Relaxed surfaces of NbCr2O3 (P4/mmm)

Miller indices refer to the conventional cell with roughly a = 4.1 Å, c = 4.1 Å. A slab's termination, or an adsorbate's site, needn't be the most stable one. Unless it was free, the lattice is the bulk crystal's, which may come from another functional.

A (100) slab with N added as an adsorbate (8 Cr, 1 N, 4 Nb and 12 O atoms, net moment 0.8 μB), relaxed in RPBE with the first 15 atoms held:
25
Lattice="5.7592 0 0 0.0131 5.7592 0 0 0 22.9154" pbc="T T F"
O 3.963 1.379 6.12
O 1.308 4.476 6.12
Cr 2.633 0.044 6.227
Nb 4.159 1.577 7.967
Nb 1.11 4.281 7.967
O 5.508 0.049 8.118
O 2.634 2.928 8.118
Cr 1.309 1.37 8.282
Cr 3.958 4.488 8.281
Cr 2.628 0.048 10.161
O 1.192 1.489 10.207
O 4.071 1.489 10.208
O 1.198 4.368 10.208
O 4.078 4.368 10.209
Cr 5.514 2.928 10.254
N 2.627 0.049 12.211
Cr 1.167 1.513 12.184
Cr 4.101 4.345 12.182
O 5.507 0.048 12.324
O 2.635 2.929 12.324
Nb 4.086 1.504 12.475
Nb 1.183 4.353 12.475
O 4.177 1.595 14.34
Cr 5.518 2.925 14.329
O 1.091 4.263 14.34

A (100) slab (8 Cr, 4 Nb and 12 O atoms, net moment 1.2 μB), relaxed in RPBE with the first 15 atoms held:
24
Lattice="5.7592 0 0 0.0131 5.7592 0 0 0 22.9154" pbc="T T F"
O 3.963 1.379 6.12
O 1.308 4.476 6.12
Cr 2.633 0.044 6.227
Nb 4.159 1.577 7.967
Nb 1.11 4.281 7.967
O 5.508 0.049 8.118
O 2.634 2.928 8.118
Cr 1.309 1.37 8.282
Cr 3.958 4.488 8.281
Cr 2.628 0.048 10.161
O 1.192 1.489 10.207
O 4.071 1.489 10.208
O 1.198 4.368 10.208
O 4.078 4.368 10.209
Cr 5.514 2.928 10.254
Cr 1.07 1.611 12.136
Cr 4.198 4.248 12.135
O 5.507 0.049 12.298
O 2.634 2.929 12.298
Nb 3.978 1.397 12.448
Nb 1.29 4.461 12.448
Cr 5.515 2.927 14.179
O 4.179 1.598 14.293
O 1.088 4.26 14.293
